Relaxed structures: Fm-3m Pt(110) on P4132 Mo3Al2C(110)

6 cells of Pt(110) on 1 of Mo3Al2C(110), with [1-1-1] along [001]; the film is strained by +0.4% and +0.4% in the plane and −0.3% along its normal. The learned potential PET-MAD placed the film on the substrate, for up to three pairs of terminations. DFT then relaxed up to 6 Å on each side of the interface, with the rest of the substrate held and the rest of the film rigid, and the same atoms of each slab alone.

The interface (Al24C12Mo36Pt54), relaxed in r2SCAN+rVV10:
126
Lattice="6.8465 0 0 0 9.6824 0 0 0 40.32" pbc="T T F"
C 5.99 1.207 7.201
Al 1.242 4.086 7.179
Al 3.891 8.02 7.18
Mo 5.524 3.245 7.781
Mo 6.459 8.863 7.785
Mo 5.994 6.051 8.035
C 4.216 4.787 8.238
C 0.919 7.316 8.238
Mo 4.398 0.744 8.42
Mo 0.73 1.681 8.423
Mo 2.568 6.05 8.685
Mo 3.127 3.223 9.214
Mo 2.013 8.874 9.209
C 2.564 1.211 9.408
Al 0.488 4.198 9.582
Al 4.652 7.91 9.582
Al 5.604 2.427 10.277
Al 6.377 9.681 10.279
Mo 4.811 5.228 10.369
Mo 0.325 6.886 10.368
Mo 3.74 0.426 11.126
Mo 1.392 2.001 11.124
Al 2.192 4.852 11.308
Al 2.947 7.252 11.309
Al 3.871 3.083 11.976
C 5.992 6.051 11.951
Al 1.267 9.024 11.976
Mo 6.515 4.001 12.329
Mo 5.467 8.102 12.329
Mo 5.991 1.21 12.7
C 4.279 0 13.169
C 0.856 2.421 13.169
Mo 4.279 5.582 13.169
Mo 0.856 6.521 13.169
Mo 2.567 1.21 13.639
Mo 2.043 4.001 14.009
Mo 3.091 8.102 14.009
Al 4.678 3.067 14.38
C 2.567 6.051 14.38
Al 0.457 9.036 14.38
Al 6.389 4.841 15.026
Al 5.592 7.262 15.026
Mo 4.803 0.37 15.22
Mo 0.332 2.05 15.22
Mo 1.351 6.867 15.94
Mo 3.737 5.185 16.002
Al 2.167 0.002 16.144
Al 2.938 2.425 16.137
C 6.012 1.165 16.797
Al 1.212 4.178 16.844
Al 3.883 7.915 16.784
Mo 5.411 3.192 17.057
Mo 6.512 8.834 17.223
Mo 5.951 6.066 17.555
Mo 4.271 0.733 18.02
Mo 0.863 1.654 18.035
C 0.907 7.244 17.953
C 4.399 4.81 18.112
Mo 2.652 6.091 18.468
Mo 3.128 3.289 18.806
Mo 2.019 8.857 18.863
C 2.618 1.22 19.222
Al 4.514 7.968 19.265
Al 0.732 4.386 19.381
Al 5.616 2.424 19.721
Mo 0.116 7.08 19.85
Al 6.363 9.646 20.016
Mo 4.811 5.378 20.127
Mo 1.524 1.968 20.775
Mo 3.728 0.471 20.903
Al 2.61 6.95 21.015
Pt 6.536 3.843 21.444
Pt 3.865 3.105 21.538
Pt 1.36 9.073 21.615
Pt 4.877 7.698 21.695
Pt 6.083 1.308 22.098
Pt 0.283 6.209 22.238
Al 2.072 4.392 22.562
Pt 2.253 1.595 23.329
Pt 4.704 5.027 23.319
Pt 2.587 6.756 23.456
Pt 4.362 9.643 23.528
Pt 6.793 8.348 23.708
Pt 0.149 3.351 23.889
Pt 4.554 2.526 24.809
Pt 6.816 0.969 25.004
Pt 2.46 4.226 24.977
Pt 0.099 5.842 25.002
Pt 4.612 7.373 25.002
Pt 2.231 9.027 25
Pt 4.549 0.177 26.334
Pt 2.31 1.807 26.304
Pt 4.641 4.966 26.322
Pt 2.342 6.616 26.366
Pt 0.005 8.239 26.409
Pt 0.037 3.392 26.456
Pt 0.027 0.979 27.773
Pt 4.591 2.592 27.773
Pt 2.309 4.206 27.773
Pt 0.027 5.82 27.773
Pt 4.591 7.434 27.773
Pt 2.309 9.047 27.773
Pt 4.593 0.171 29.128
Pt 2.311 1.784 29.128
Pt 0.029 3.398 29.128
Pt 4.593 5.012 29.128
Pt 2.311 6.626 29.128
Pt 0.029 8.239 29.128
Pt 0.031 0.977 30.501
Pt 4.595 2.591 30.501
Pt 2.313 4.205 30.501
Pt 0.031 5.818 30.501
Pt 4.595 7.432 30.501
Pt 2.313 9.046 30.501
Pt 4.598 0.173 32.004
Pt 2.316 1.787 32.004
Pt 0.034 3.401 32.004
Pt 4.598 5.014 32.004
Pt 2.316 6.628 32.004
Pt 0.034 8.242 32.004
Pt 0.035 0.98 33.164
Pt 4.599 2.594 33.164
Pt 2.317 4.207 33.164
Pt 0.035 5.821 33.164
Pt 4.599 7.435 33.164
Pt 2.317 9.049 33.164

The strained slab of Fm-3m Pt(110) alone (Pt54), relaxed in r2SCAN+rVV10:
54
Lattice="6.8465 0 0 0 9.6824 0 0 0 24" pbc="T T F"
Pt 0.069 1.034 6.633
Pt 4.633 2.648 6.633
Pt 2.351 4.262 6.633
Pt 0.069 5.875 6.633
Pt 4.633 7.489 6.633
Pt 2.351 9.103 6.633
Pt 4.632 0.228 7.759
Pt 2.35 1.841 7.759
Pt 0.068 3.455 7.759
Pt 4.632 5.069 7.759
Pt 2.35 6.683 7.759
Pt 0.067 8.296 7.759
Pt 0.062 1.034 9.292
Pt 4.627 2.648 9.292
Pt 2.345 4.261 9.292
Pt 0.063 5.875 9.292
Pt 4.627 7.489 9.292
Pt 2.345 9.103 9.292
Pt 4.625 0.227 10.609
Pt 2.343 1.841 10.609
Pt 0.061 3.454 10.609
Pt 4.625 5.068 10.609
Pt 2.343 6.682 10.609
Pt 0.061 8.296 10.609
Pt 0.062 1.033 12.009
Pt 4.626 2.647 12.009
Pt 2.344 4.26 12.009
Pt 0.062 5.874 12.009
Pt 4.626 7.488 12.009
Pt 2.344 9.101 12.009
Pt 4.628 0.225 13.364
Pt 2.345 1.839 13.364
Pt 0.063 3.452 13.364
Pt 4.628 5.066 13.364
Pt 2.345 6.68 13.364
Pt 0.063 8.293 13.364
Pt 0.066 1.031 14.737
Pt 4.63 2.645 14.737
Pt 2.348 4.259 14.737
Pt 0.066 5.872 14.737
Pt 4.63 7.486 14.737
Pt 2.348 9.1 14.737
Pt 4.633 0.227 16.24
Pt 2.35 1.841 16.24
Pt 0.068 3.455 16.24
Pt 4.633 5.069 16.24
Pt 2.35 6.682 16.24
Pt 0.068 8.296 16.24
Pt 0.07 1.034 17.4
Pt 4.634 2.648 17.4
Pt 2.352 4.261 17.4
Pt 0.07 5.875 17.4
Pt 4.634 7.489 17.4
Pt 2.352 9.103 17.4

The interface (Al24C12Mo36Pt54), relaxed in r2SCAN+rVV10:
126
Lattice="6.8465 0 0 0 9.6824 0 0 0 40.32" pbc="T T F"
Al 2.994 2.52 7.314
Al 2.128 9.587 7.307
Mo 3.496 5.152 7.417
Mo 1.631 6.952 7.415
Al 1.03 4.254 7.757
Al 4.095 7.85 7.765
C 5.988 1.204 8.351
Mo 5.462 3.198 8.587
Mo 6.521 8.898 8.589
Mo 5.983 6.046 8.744
Mo 4.113 0.723 9.006
Mo 1.008 1.7 9.017
C 4.271 4.857 9.237
C 0.863 7.227 9.234
Mo 2.574 6.052 9.768
Mo 3.139 3.249 10.092
Mo 1.997 8.846 10.087
C 2.566 1.209 10.384
Al 0.513 4.152 10.368
Al 4.627 7.955 10.368
Al 5.602 2.434 11.1
Al 6.38 9.674 11.099
Mo 0.321 6.868 11.25
Mo 4.812 5.243 11.256
Mo 3.771 0.411 11.95
Mo 1.364 2.012 11.951
Al 2.157 4.836 12.204
Al 2.98 7.268 12.204
Al 3.881 3.067 12.817
C 5.991 6.051 12.817
Al 1.254 9.036 12.817
Mo 6.515 4.001 13.187
Mo 5.467 8.102 13.187
Mo 5.991 1.21 13.558
C 4.279 0 14.027
C 0.856 2.421 14.027
Mo 4.279 5.582 14.027
Mo 0.856 6.521 14.027
Mo 2.567 1.21 14.497
Mo 2.043 4.001 14.867
Mo 3.091 8.102 14.867
Al 4.678 3.067 15.238
C 2.567 6.051 15.238
Al 0.457 9.036 15.238
Al 6.366 4.852 15.886
Al 5.606 7.27 15.885
Mo 4.793 0.435 16.093
Mo 0.36 2.008 16.09
Mo 1.385 6.876 16.85
Mo 3.725 5.193 16.863
Al 2.168 0.015 16.962
Al 2.933 2.436 16.968
Al 1.211 4.199 17.641
Al 3.886 7.938 17.597
C 6.01 1.187 17.736
Mo 5.38 3.177 17.869
Mo 6.549 8.881 18.033
Mo 5.881 6.107 18.472
Mo 4.091 0.77 18.805
Mo 1.024 1.688 18.875
C 0.862 7.151 18.886
C 4.442 4.741 19.051
Mo 2.732 6.083 19.273
Mo 2.036 8.847 19.534
Mo 3.024 3.303 19.592
Al 4.645 8.074 19.999
Al 0.402 4.161 20.052
C 2.604 1.229 20.272
Al 5.555 2.328 20.39
Al 6.486 0.03 20.721
Mo 0.294 6.795 20.855
Mo 4.769 5.536 21.056
Pt 1.951 4.893 21.735
Pt 2.959 7.433 21.672
Pt 1.657 0.489 21.923
Pt 3.722 2.207 21.948
Pt 6.179 3.656 22.242
Pt 5.524 8.248 22.308
Pt 5.998 1.121 23.232
Pt 1.525 2.834 23.512
Pt 3.829 4.474 23.516
Pt 6.03 5.985 23.515
Pt 1.173 7.776 23.498
Pt 3.54 9.341 23.615
Pt 1.474 5.27 24.807
Pt 3.637 6.89 24.803
Pt 1.318 0.477 24.881
Pt 3.766 2.046 24.852
Pt 6.077 3.596 24.931
Pt 5.866 8.525 24.956
Pt 5.977 6.076 26.246
Pt 1.388 7.694 26.248
Pt 5.96 1.247 26.258
Pt 1.462 2.864 26.285
Pt 3.718 4.48 26.26
Pt 3.638 9.322 26.306
Pt 1.402 0.44 27.666
Pt 3.684 2.054 27.666
Pt 5.966 3.667 27.666
Pt 1.402 5.281 27.666
Pt 3.684 6.895 27.666
Pt 5.966 8.508 27.666
Pt 5.968 1.248 29.022
Pt 1.403 2.861 29.022
Pt 3.686 4.475 29.022
Pt 5.968 6.089 29.022
Pt 1.403 7.703 29.022
Pt 3.686 9.316 29.022
Pt 1.406 0.442 30.395
Pt 3.688 2.055 30.395
Pt 5.97 3.669 30.395
Pt 1.406 5.283 30.395
Pt 3.688 6.896 30.395
Pt 5.97 8.51 30.395
Pt 5.973 1.245 31.898
Pt 1.409 2.859 31.898
Pt 3.691 4.473 31.898
Pt 5.973 6.087 31.898
Pt 1.409 7.7 31.898
Pt 3.691 9.314 31.898
Pt 1.41 0.439 33.057
Pt 3.692 2.052 33.057
Pt 5.974 3.666 33.057
Pt 1.41 5.28 33.057
Pt 3.692 6.894 33.057
Pt 5.974 8.507 33.057

The interface (Al24C12Mo36Pt54), relaxed in r2SCAN+rVV10:
126
Lattice="6.8465 0 0 0 9.6824 0 0 0 40.32" pbc="T T F"
Al 6.145 4.744 7.12
Al 5.853 7.409 7.117
Mo 4.864 0.358 7.481
Mo 0.249 2.083 7.473
Al 3.029 2.424 8.063
Al 2.086 9.668 8.063
Mo 3.639 5.157 8.235
Mo 1.493 6.935 8.233
Al 1.228 4.218 8.765
Al 3.908 7.885 8.759
C 6.001 1.196 8.914
Mo 5.482 3.271 9.328
Mo 6.506 8.816 9.357
Mo 5.982 6.049 9.67
Mo 4.253 0.754 10.067
Mo 0.875 1.663 10.083
C 4.273 4.843 10.132
C 0.869 7.24 10.13
Mo 2.575 6.049 10.618
Mo 3.098 3.241 10.939
Mo 2.041 8.855 10.935
C 2.567 1.209 11.295
Al 0.487 4.178 11.276
Al 4.65 7.926 11.275
Al 5.602 2.423 11.956
Al 6.379 9.681 11.96
Mo 0.334 6.875 12.149
Mo 4.798 5.234 12.153
Mo 3.755 0.37 12.876
Mo 1.38 2.05 12.876
Al 2.169 4.841 13.069
Al 2.966 7.262 13.069
Al 3.881 3.067 13.716
C 5.991 6.051 13.716
Al 1.254 9.036 13.716
Mo 6.515 4.001 14.086
Mo 5.467 8.102 14.086
Mo 5.991 1.21 14.457
C 4.279 0 14.926
C 0.856 2.421 14.926
Mo 4.279 5.582 14.926
Mo 0.856 6.521 14.926
Mo 2.567 1.21 15.396
Mo 2.056 3.996 15.714
Mo 3.099 8.097 15.761
Al 4.667 3.089 16.122
C 2.566 6.037 16.13
Al 0.47 9.038 16.134
Al 6.41 4.838 16.808
Al 5.588 7.268 16.818
Mo 4.801 0.406 16.988
Mo 0.348 2.03 16.981
Mo 3.729 5.282 17.71
Mo 1.393 6.89 17.679
Al 2.918 2.469 17.887
Al 2.228 9.668 17.898
C 6 1.222 18.59
Al 3.975 7.925 18.715
Mo 5.357 3.2 18.77
Al 1.122 4.139 18.786
Mo 6.623 8.91 18.865
Mo 6.124 6.032 19.272
Mo 4.269 0.773 19.776
Mo 0.916 1.635 19.767
C 4.387 4.934 19.751
C 0.843 7.365 19.753
Mo 2.418 6.049 20.095
Mo 3.227 3.377 20.541
Mo 2.026 8.826 20.672
C 2.607 1.284 20.964
Al 4.805 7.874 21.298
Pt 5.74 2.685 21.407
Pt 6.438 0.005 21.521
Al 0.489 4.66 21.608
Pt 4.772 5.379 21.73
Pt 3.828 0.444 22.446
Pt 1.5 2.326 22.378
Pt 1.866 6.89 22.482
Pt 3.992 3.108 23.456
Pt 1.469 9.329 23.471
Pt 6.385 6.182 23.617
Pt 4.106 7.728 23.652
Pt 6.132 1.374 23.8
Pt 1.75 4.562 23.772
Pt 6.258 3.764 25.023
Pt 4.074 5.386 24.979
Pt 6.264 8.58 25.031
Pt 3.927 0.502 25.097
Pt 1.676 2.096 25.064
Pt 1.753 6.971 25.125
Pt 3.994 2.949 26.361
Pt 6.291 6.152 26.421
Pt 1.689 9.377 26.392
Pt 6.254 1.323 26.476
Pt 1.729 4.532 26.464
Pt 4.021 7.76 26.452
Pt 3.995 0.506 27.836
Pt 1.713 2.119 27.836
Pt 6.278 3.733 27.836
Pt 3.995 5.347 27.836
Pt 1.713 6.961 27.836
Pt 6.278 8.574 27.836
Pt 6.279 1.311 29.191
Pt 3.997 2.925 29.191
Pt 1.715 4.539 29.191
Pt 6.279 6.153 29.191
Pt 3.997 7.766 29.191
Pt 1.715 9.38 29.191
Pt 3.999 0.504 30.565
Pt 1.717 2.118 30.565
Pt 6.282 3.732 30.565
Pt 3.999 5.345 30.565
Pt 1.717 6.959 30.565
Pt 6.282 8.573 30.565
Pt 6.284 1.314 32.067
Pt 4.002 2.928 32.067
Pt 1.72 4.541 32.067
Pt 6.284 6.155 32.067
Pt 4.002 7.769 32.067
Pt 1.72 9.383 32.067
Pt 4.003 0.507 33.227
Pt 1.721 2.12 33.227
Pt 6.286 3.734 33.227
Pt 4.003 5.348 33.227
Pt 1.721 6.962 33.227
Pt 6.286 8.575 33.227
